Relaxed structures: CaPbHf2O6

In CaPbHf2O6, one Ca atom in 4 was replaced by Sr, Ag or La. All runs used one cell of 40 atoms, in which the atoms and the lattice relaxed.

CaPbHf2O6 (Imm2), relaxed in r2SCAN:
{"group": "Imm2", "cell": {"a": 5.783, "b": 8.055, "c": 5.749}, "sites": [["Ca", "2a", 0, 0, 0.9997], ["Hf", "4d", 0, 0.249, 0.4778], ["O", "2a", 0, 0, 0.5871], ["O", "2b", 0, 0.5, 0.3992], ["O", "8e", 0.24, 0.1973, 0.216], ["Pb", "2b", 0, 0.5, 0.9624]]}

CaPbHf2O6 (Imm2), relaxed in PBEsol0:
{"group": "Imm2", "cell": {"a": 5.737, "b": 7.993, "c": 5.708}, "sites": [["Ca", "2a", 0, 0, 0], ["Hf", "4d", 0, 0.2489, 0.4776], ["O", "2a", 0, 0, 0.5883], ["O", "2b", 0, 0.5, 0.3983], ["O", "8e", 0.2403, 0.1962, 0.2164], ["Pb", "2b", 0, 0.5, 0.9609]]}

Sr substituting for Ca in CaPbHf2O6 (Imm2), 1 in 4, relaxed in r2SCAN:
{"group": "Fmm2", "cell": {"a": 11.575, "b": 16.158, "c": 11.545}, "sites": [["Ca", "4a", 0, 0, 0.0017], ["Ca", "8b", 0.25, 0.25, 0.2489], ["Hf", "8c", 0, 0.1246, 0.7404], ["Hf", "8c", 0, 0.1255, 0.2361], ["Hf", "16e", 0.2497, 0.126, 0.9891], ["O", "4a", 0, 0, 0.28], ["O", "4a", 0, 0, 0.7939], ["O", "8b", 0.25, 0.25, 0.0424], ["O", "8c", 0, 0.2499, 0.7001], ["O", "8d", 0.2468, 0, 0.4514], ["O", "16e", 0.12, 0.0992, 0.1065], ["O", "16e", 0.1234, 0.102, 0.6131], ["O", "16e", 0.1291, 0.149, 0.358], ["O", "16e", 0.1291, 0.1528, 0.8602], ["Pb", "8c", 0, 0.2496, 0.4804], ["Pb", "8d", 0.248, 0, 0.2306], ["Sr", "4a", 0, 0, 0.4926]]}

Sr substituting for Ca in CaPbHf2O6 (Imm2), 1 in 4, relaxed in PBEsol:
{"group": "Fmm2", "cell": {"a": 11.534, "b": 16.093, "c": 11.503}, "sites": [["Ca", "4a", 0, 0, 0.0023], ["Ca", "8b", 0.25, 0.25, 0.2497], ["Hf", "8c", 0, 0.1245, 0.7408], ["Hf", "8c", 0, 0.1255, 0.2362], ["Hf", "16e", 0.2499, 0.1261, 0.9893], ["O", "4a", 0, 0, 0.2815], ["O", "4a", 0, 0, 0.7956], ["O", "8b", 0.25, 0.25, 0.044], ["O", "8c", 0, 0.2498, 0.699], ["O", "8d", 0.246, 0, 0.4503], ["O", "16e", 0.1196, 0.0985, 0.106], ["O", "16e", 0.123, 0.1015, 0.6126], ["O", "16e", 0.1296, 0.1535, 0.8598], ["O", "16e", 0.1296, 0.1497, 0.3574], ["Pb", "8c", 0, 0.2494, 0.4808], ["Pb", "8d", 0.2476, 0, 0.231], ["Sr", "4a", 0, 0, 0.4934]]}

Sr substituting for Ca in CaPbHf2O6 (Imm2), 1 in 4, relaxed in r2SCAN+rVV10:
{"group": "Fmm2", "cell": {"a": 11.535, "b": 16.104, "c": 11.522}, "sites": [["Ca", "4a", 0, 0, 0.0014], ["Ca", "8b", 0.25, 0.25, 0.2487], ["Hf", "8c", 0, 0.1245, 0.7405], ["Hf", "8c", 0, 0.1255, 0.2361], ["Hf", "16e", 0.2497, 0.1261, 0.9891], ["O", "4a", 0, 0, 0.2804], ["O", "4a", 0, 0, 0.7945], ["O", "8b", 0.25, 0.25, 0.043], ["O", "8c", 0, 0.2499, 0.6996], ["O", "8d", 0.2468, 0, 0.451], ["O", "16e", 0.1199, 0.099, 0.1064], ["O", "16e", 0.1234, 0.1018, 0.613], ["O", "16e", 0.1292, 0.1531, 0.8602], ["O", "16e", 0.1292, 0.1492, 0.3579], ["Pb", "8c", 0, 0.2495, 0.4807], ["Pb", "8d", 0.2479, 0, 0.2309], ["Sr", "4a", 0, 0, 0.4926]]}

Sr substituting for Ca in CaPbHf2O6 (Imm2), 1 in 4, relaxed in PBEsol0:
{"group": "Fmm2", "cell": {"a": 11.482, "b": 16.03, "c": 11.461}, "sites": [["Ca", "4a", 0, 0, 0.0018], ["Ca", "8b", 0.25, 0.25, 0.249], ["Hf", "8c", 0, 0.1245, 0.7404], ["Hf", "8c", 0, 0.1255, 0.2361], ["Hf", "16e", 0.2499, 0.126, 0.989], ["O", "4a", 0, 0, 0.281], ["O", "4a", 0, 0, 0.7947], ["O", "8b", 0.25, 0.25, 0.0432], ["O", "8c", 0, 0.2499, 0.6997], ["O", "8d", 0.2463, 0, 0.451], ["O", "16e", 0.1201, 0.0986, 0.1067], ["O", "16e", 0.1235, 0.1013, 0.6131], ["O", "16e", 0.1289, 0.1534, 0.8605], ["O", "16e", 0.129, 0.1497, 0.3581], ["Pb", "8c", 0, 0.2496, 0.4796], ["Pb", "8d", 0.2477, 0, 0.2295], ["Sr", "4a", 0, 0, 0.493]]}

Sr substituting for Ca in CaPbHf2O6 (Imm2), 1 in 4, relaxed in HSE06:
{"group": "Fmm2", "cell": {"a": 11.583, "b": 16.168, "c": 11.539}, "sites": [["Ca", "4a", 0, 0, 0.0018], ["Ca", "8b", 0.25, 0.25, 0.249], ["Hf", "8c", 0, 0.1246, 0.7402], ["Hf", "8c", 0, 0.1255, 0.2361], ["Hf", "16e", 0.2498, 0.126, 0.989], ["O", "4a", 0, 0, 0.2803], ["O", "4a", 0, 0, 0.7937], ["O", "8b", 0.25, 0.25, 0.0422], ["O", "8c", 0, 0.2499, 0.7003], ["O", "8d", 0.2468, 0, 0.4515], ["O", "16e", 0.1202, 0.0992, 0.1068], ["O", "16e", 0.1235, 0.1018, 0.6131], ["O", "16e", 0.129, 0.1492, 0.3582], ["O", "16e", 0.129, 0.1527, 0.8604], ["Pb", "8c", 0, 0.2497, 0.4797], ["Pb", "8d", 0.248, 0, 0.2298], ["Sr", "4a", 0, 0, 0.4929]]}

Ag substituting for Ca in CaPbHf2O6 (Imm2), 1 in 4, spin-polarized, relaxed in r2SCAN:
{"group": "Fmm2", "cell": {"a": 11.553, "b": 16.095, "c": 11.486}, "sites": [["Ag", "4a", 0, 0, 0.4924], ["Ca", "4a", 0, 0, 0.9995], ["Ca", "8b", 0.25, 0.25, 0.2465], ["Hf", "8c", 0, 0.1225, 0.737], ["Hf", "8c", 0, 0.1242, 0.2396], ["Hf", "16e", 0.2497, 0.1252, 0.488], ["O", "4a", 0, 0, 0.2886], ["O", "4a", 0, 0, 0.7944], ["O", "8b", 0.25, 0.25, 0.0415], ["O", "8c", 0, 0.2498, 0.6946], ["O", "8d", 0.2365, 0, 0.9474], ["O", "16e", 0.1194, 0.0995, 0.1087], ["O", "16e", 0.1249, 0.1552, 0.8628], ["O", "16e", 0.1295, 0.1012, 0.6175], ["O", "16e", 0.1321, 0.1533, 0.3566], ["Pb", "8c", 0, 0.2482, 0.9788], ["Pb", "8d", 0.2474, 0, 0.2283]]}

Ag substituting for Ca in CaPbHf2O6 (Imm2), 1 in 4, spin-polarized, relaxed in PBEsol:
{"group": "Fmm2", "cell": {"a": 11.512, "b": 16.025, "c": 11.443}, "sites": [["Ag", "4a", 0, 0, 0.4935], ["Ca", "4a", 0, 0, 0.9998], ["Ca", "8b", 0.25, 0.25, 0.2471], ["Hf", "8c", 0, 0.1223, 0.7373], ["Hf", "8c", 0, 0.1244, 0.24], ["Hf", "16e", 0.2498, 0.1252, 0.4878], ["O", "4a", 0, 0, 0.2926], ["O", "4a", 0, 0, 0.7961], ["O", "8b", 0.25, 0.25, 0.0427], ["O", "8c", 0, 0.2497, 0.6943], ["O", "8d", 0.2351, 0, 0.9458], ["O", "16e", 0.119, 0.0988, 0.1085], ["O", "16e", 0.1253, 0.1556, 0.8621], ["O", "16e", 0.1292, 0.1003, 0.6168], ["O", "16e", 0.1329, 0.1538, 0.3558], ["Pb", "8c", 0, 0.2485, 0.9792], ["Pb", "8d", 0.247, 0, 0.2287]]}

Ag substituting for Ca in CaPbHf2O6 (Imm2), 1 in 4, spin-polarized, relaxed in r2SCAN+rVV10:
{"group": "Fmm2", "cell": {"a": 11.507, "b": 16.04, "c": 11.462}, "sites": [["Ag", "4a", 0, 0, 0.4928], ["Ca", "4a", 0, 0, 0.9994], ["Ca", "8b", 0.25, 0.25, 0.2463], ["Hf", "8c", 0, 0.1225, 0.737], ["Hf", "8c", 0, 0.1242, 0.2396], ["Hf", "16e", 0.2496, 0.1251, 0.4881], ["O", "4a", 0, 0, 0.2899], ["O", "4a", 0, 0, 0.795], ["O", "8b", 0.25, 0.25, 0.0419], ["O", "8c", 0, 0.2497, 0.694], ["O", "8d", 0.236, 0, 0.9473], ["O", "16e", 0.1194, 0.0995, 0.1087], ["O", "16e", 0.1251, 0.1555, 0.8626], ["O", "16e", 0.1291, 0.1009, 0.617], ["O", "16e", 0.1321, 0.1537, 0.3566], ["Pb", "8c", 0, 0.2483, 0.9791], ["Pb", "8d", 0.2475, 0, 0.2286]]}

La substituting for Ca in CaPbHf2O6 (Imm2), 1 in 4, relaxed in r2SCAN:
{"group": "Fmm2", "cell": {"a": 11.549, "b": 16.162, "c": 11.607}, "sites": [["Ca", "4a", 0, 0, 0.9981], ["Ca", "8b", 0.25, 0.25, 0.2494], ["Hf", "8c", 0, 0.1244, 0.2579], ["Hf", "8c", 0, 0.1263, 0.7647], ["Hf", "16e", 0.249, 0.1267, 0.0107], ["La", "4a", 0, 0, 0.5069], ["O", "4a", 0, 0, 0.2062], ["O", "4a", 0, 0, 0.7138], ["O", "8b", 0.25, 0.25, 0.4563], ["O", "8c", 0, 0.2496, 0.2991], ["O", "8d", 0.2387, 0, 0.5479], ["O", "16e", 0.1183, 0.1006, 0.3925], ["O", "16e", 0.1197, 0.0984, 0.8948], ["O", "16e", 0.1285, 0.1483, 0.6424], ["O", "16e", 0.1321, 0.1507, 0.1433], ["Pb", "8c", 0, 0.2477, 0.5138], ["Pb", "8d", 0.2475, 0, 0.7627]]}

La substituting for Ca in CaPbHf2O6 (Imm2), 1 in 4, relaxed in PBEsol:
{"group": "Fmm2", "cell": {"a": 11.527, "b": 16.087, "c": 11.546}, "sites": [["Ca", "4a", 0, 0, 0.9978], ["Ca", "8b", 0.25, 0.25, 0.249], ["Hf", "8c", 0, 0.1243, 0.2576], ["Hf", "8c", 0, 0.1263, 0.7648], ["Hf", "16e", 0.2495, 0.1266, 0.0107], ["La", "4a", 0, 0, 0.5063], ["O", "4a", 0, 0, 0.2044], ["O", "4a", 0, 0, 0.7125], ["O", "8b", 0.25, 0.25, 0.4547], ["O", "8c", 0, 0.2495, 0.2994], ["O", "8d", 0.2368, 0, 0.5479], ["O", "16e", 0.1176, 0.1002, 0.3928], ["O", "16e", 0.1196, 0.0977, 0.895], ["O", "16e", 0.1288, 0.149, 0.6428], ["O", "16e", 0.1327, 0.1511, 0.1434], ["Pb", "8c", 0, 0.2477, 0.5148], ["Pb", "8d", 0.247, 0, 0.7636]]}

La substituting for Ca in CaPbHf2O6 (Imm2), 1 in 4, relaxed in r2SCAN+rVV10:
{"group": "Fmm2", "cell": {"a": 11.503, "b": 16.105, "c": 11.589}, "sites": [["Ca", "4a", 0, 0, 0.9984], ["Ca", "8b", 0.25, 0.25, 0.2497], ["Hf", "8c", 0, 0.1243, 0.2579], ["Hf", "8c", 0, 0.1262, 0.7648], ["Hf", "16e", 0.249, 0.1268, 0.0107], ["La", "4a", 0, 0, 0.5074], ["O", "4a", 0, 0, 0.2054], ["O", "4a", 0, 0, 0.7138], ["O", "8b", 0.25, 0.25, 0.4556], ["O", "8c", 0, 0.2495, 0.2995], ["O", "8d", 0.2386, 0, 0.5482], ["O", "16e", 0.1185, 0.1004, 0.3923], ["O", "16e", 0.1197, 0.098, 0.8948], ["O", "16e", 0.1284, 0.1484, 0.6424], ["O", "16e", 0.1321, 0.1511, 0.1432], ["Pb", "8c", 0, 0.2478, 0.514], ["Pb", "8d", 0.2475, 0, 0.7629]]}

La substituting for Ca in CaPbHf2O6 (Imm2), 1 in 4, relaxed in HSE06:
{"group": "Fmm2", "cell": {"a": 11.559, "b": 16.176, "c": 11.592}, "sites": [["Ca", "4a", 0, 0, 0.9975], ["Ca", "8b", 0.25, 0.25, 0.2489], ["Hf", "8c", 0, 0.1242, 0.2578], ["Hf", "8c", 0, 0.1262, 0.7643], ["Hf", "16e", 0.2493, 0.1265, 0.011], ["La", "4a", 0, 0, 0.5061], ["O", "4a", 0, 0, 0.2063], ["O", "4a", 0, 0, 0.7131], ["O", "8b", 0.25, 0.25, 0.4567], ["O", "8c", 0, 0.2495, 0.2991], ["O", "8d", 0.238, 0, 0.5478], ["O", "16e", 0.1177, 0.1004, 0.3932], ["O", "16e", 0.1198, 0.0985, 0.8946], ["O", "16e", 0.1285, 0.1483, 0.6425], ["O", "16e", 0.1326, 0.1502, 0.1438], ["Pb", "8c", 0, 0.2476, 0.5122], ["Pb", "8d", 0.247, 0, 0.7634]]}
